Relaxed structures from a DFT study of Ta at the Σ3 (112)[1-10] symmetric tilt grain boundary (coherent twin) in bcc Mo

They can include metastable forms and reference structures, such as a clean host or a free molecule. Learned potentials proposed many of the starting structures, and made any amorphous part.

A bicrystal and its third vector (Mo119Ta), relaxed in r2SCAN:
120
Lattice="8.9117 0 0 4.4559 8.186 -0.0004 -0.0001 -0.0014 25.8929" pbc="T T T"
Mo 2.223 0.469 0.001
Mo 6.679 0.47 0.001
Mo 2.223 3.199 0.001
Mo 6.679 3.198 0.001
Mo 6.679 5.926 0.001
Mo 11.135 5.927 0.001
Mo 4.451 2.27 1.364
Mo 8.907 2.27 1.364
Mo 4.451 4.999 1.364
Mo 8.907 4.999 1.364
Mo 4.452 7.727 1.363
Mo 8.907 7.727 1.363
Mo 2.223 1.373 2.613
Mo 6.679 1.372 2.614
Mo 6.679 4.101 2.613
Mo 11.135 4.101 2.613
Mo 6.679 6.831 2.614
Mo 11.135 6.831 2.613
Mo 4.451 0.447 3.898
Mo 8.907 0.447 3.898
Mo 4.451 3.175 3.898
Mo 8.907 3.175 3.898
Mo 4.451 5.903 3.897
Mo 8.907 5.903 3.897
Mo 2.223 2.267 5.178
Mo 6.679 2.268 5.177
Mo 6.679 4.997 5.177
Mo 11.135 4.997 5.177
Mo 6.679 7.723 5.176
Mo 11.135 7.724 5.177
Mo 4.45 1.361 6.469
Mo 8.908 1.361 6.469
Mo 4.451 4.09 6.469
Mo 8.907 4.09 6.469
Mo 4.452 6.821 6.469
Mo 8.906 6.821 6.469
Mo 2.223 0.458 7.766
Mo 6.679 0.456 7.761
Mo 2.223 3.186 7.758
Mo 6.679 3.184 7.762
Mo 6.679 5.911 7.764
Mo 11.135 5.912 7.76
Mo 4.455 2.278 9.038
Mo 8.903 2.278 9.038
Mo 4.449 5.009 9.035
Mo 8.909 5.009 9.035
Mo 4.448 7.731 9.041
Mo 8.91 7.731 9.041
Mo 2.223 1.344 10.311
Mo 6.679 1.345 10.327
Mo 2.223 4.076 10.326
Mo 6.679 4.077 10.332
Mo 6.679 6.801 10.325
Mo 11.135 6.809 10.324
Mo 4.45 0.451 11.579
Mo 8.907 0.451 11.579
Mo 4.467 3.192 11.568
Mo 8.89 3.192 11.568
Mo 4.449 5.912 11.579
Mo 8.909 5.912 11.579
Ta 2.223 2.244 12.947
Mo 6.679 2.251 12.948
Mo 6.679 4.984 12.948
Mo 11.135 5.012 12.948
Mo 6.679 7.675 12.948
Mo 11.135 7.718 12.948
Mo 4.45 0.448 14.315
Mo 8.907 0.448 14.315
Mo 4.467 3.189 14.326
Mo 8.89 3.189 14.326
Mo 4.449 5.909 14.315
Mo 8.909 5.909 14.315
Mo 2.223 1.342 15.584
Mo 6.679 1.343 15.568
Mo 2.223 4.074 15.569
Mo 6.679 4.075 15.563
Mo 6.679 6.799 15.569
Mo 11.135 6.807 15.571
Mo 4.455 2.275 16.857
Mo 8.903 2.275 16.857
Mo 4.449 5.007 16.86
Mo 8.909 5.007 16.86
Mo 4.448 7.729 16.854
Mo 8.91 7.729 16.854
Mo 2.223 0.456 18.129
Mo 6.679 0.453 18.134
Mo 2.223 3.184 18.137
Mo 6.679 3.181 18.133
Mo 6.679 5.909 18.131
Mo 11.135 5.91 18.134
Mo 4.45 1.359 19.426
Mo 8.908 1.359 19.426
Mo 4.45 4.087 19.426
Mo 8.907 4.087 19.426
Mo 4.452 6.819 19.426
Mo 8.906 6.819 19.426
Mo 2.223 2.265 20.717
Mo 6.679 2.266 20.718
Mo 6.679 4.994 20.718
Mo 11.135 4.995 20.718
Mo 6.679 7.721 20.719
Mo 11.135 7.722 20.717
Mo 4.451 0.445 21.997
Mo 8.907 0.445 21.997
Mo 4.451 3.173 21.997
Mo 8.907 3.173 21.997
Mo 4.451 5.901 21.997
Mo 8.907 5.901 21.997
Mo 2.223 1.37 23.282
Mo 6.679 1.37 23.281
Mo 6.679 4.099 23.282
Mo 11.135 4.099 23.282
Mo 6.679 6.828 23.281
Mo 11.135 6.828 23.282
Mo 4.451 2.268 24.531
Mo 8.907 2.268 24.531
Mo 4.451 4.997 24.531
Mo 8.907 4.997 24.531
Mo 4.451 7.725 24.531
Mo 8.906 7.725 24.531

A bicrystal and its third vector (Mo59Ta), relaxed in r2SCAN:
60
Lattice="4.4559 2.7287 -0.0001 -4.4559 5.4573 -0.0002 -0.0001 -0.0008 25.9029" pbc="T T T"
Mo -2.224 3.205 0.001
Mo 2.231 3.205 0.001
Mo -2.225 5.935 0.001
Mo 0.003 2.281 1.362
Mo 0.003 5.009 1.362
Mo 0.003 7.738 1.362
Mo 2.231 1.382 2.612
Mo -2.225 4.111 2.612
Mo 2.23 4.11 2.613
Mo 0.001 0.454 3.895
Mo 0.001 3.183 3.895
Mo 0.001 5.911 3.895
Mo 2.227 2.272 5.176
Mo -2.228 5.001 5.173
Mo 2.227 5.001 5.175
Mo -0.001 1.366 6.465
Mo -0.002 4.095 6.466
Mo -0.002 6.823 6.466
Mo -2.229 3.184 7.76
Mo 2.225 3.185 7.759
Mo -2.232 5.913 7.763
Mo -0.006 2.278 9.031
Mo -0.002 5.006 9.036
Mo -0.005 7.732 9.033
Mo -2.228 4.068 10.323
Mo 2.221 4.071 10.324
Mo -2.238 6.796 10.313
Mo 0.009 0.455 11.569
Mo -0.018 3.189 11.569
Mo -0.009 5.907 11.577
Ta 2.223 2.246 12.952
Mo -2.233 4.947 12.952
Mo 2.213 5.008 12.952
Mo 0.009 0.452 14.335
Mo -0.018 3.186 14.335
Mo -0.009 5.904 14.326
Mo -2.228 4.066 15.581
Mo 2.221 4.069 15.58
Mo -2.238 6.793 15.591
Mo -0.006 2.275 16.873
Mo -0.002 5.003 16.868
Mo -0.006 7.73 16.871
Mo -2.229 3.182 18.145
Mo 2.225 3.183 18.146
Mo -2.232 5.911 18.142
Mo -0.001 1.363 19.439
Mo -0.002 4.093 19.438
Mo -0.002 6.821 19.438
Mo 2.227 2.27 20.728
Mo -2.228 4.999 20.731
Mo 2.227 4.999 20.73
Mo 0.001 0.452 22.009
Mo 0.001 3.18 22.009
Mo 0.001 5.909 22.009
Mo 2.23 1.38 23.293
Mo -2.226 4.108 23.292
Mo 2.23 4.108 23.292
Mo 0.002 2.278 24.541
Mo 0.003 5.007 24.542
Mo 0.003 7.735 24.542

A bicrystal and its third vector (Mo19Ta), relaxed in r2SCAN:
20
Lattice="4.4559 0 0 0 2.7287 0 -0.0002 0.0001 25.9861" pbc="T T T"
Mo 2.221 0.479 0.001
Mo 4.449 2.275 1.359
Mo 2.221 1.374 2.61
Mo 4.449 0.449 3.893
Mo 2.221 2.27 5.177
Mo 4.449 1.367 6.466
Mo 2.221 0.459 7.763
Mo 4.449 2.281 9.029
Mo 2.221 1.332 10.322
Mo 4.449 0.469 11.583
Ta 2.221 2.23 12.993
Mo 4.449 0.467 14.403
Mo 2.221 1.331 15.664
Mo 4.449 2.279 16.957
Mo 2.221 0.457 18.224
Mo 4.449 1.366 19.521
Mo 2.221 2.269 20.81
Mo 4.449 0.447 22.093
Mo 2.221 1.373 23.377
Mo 4.449 2.274 24.627
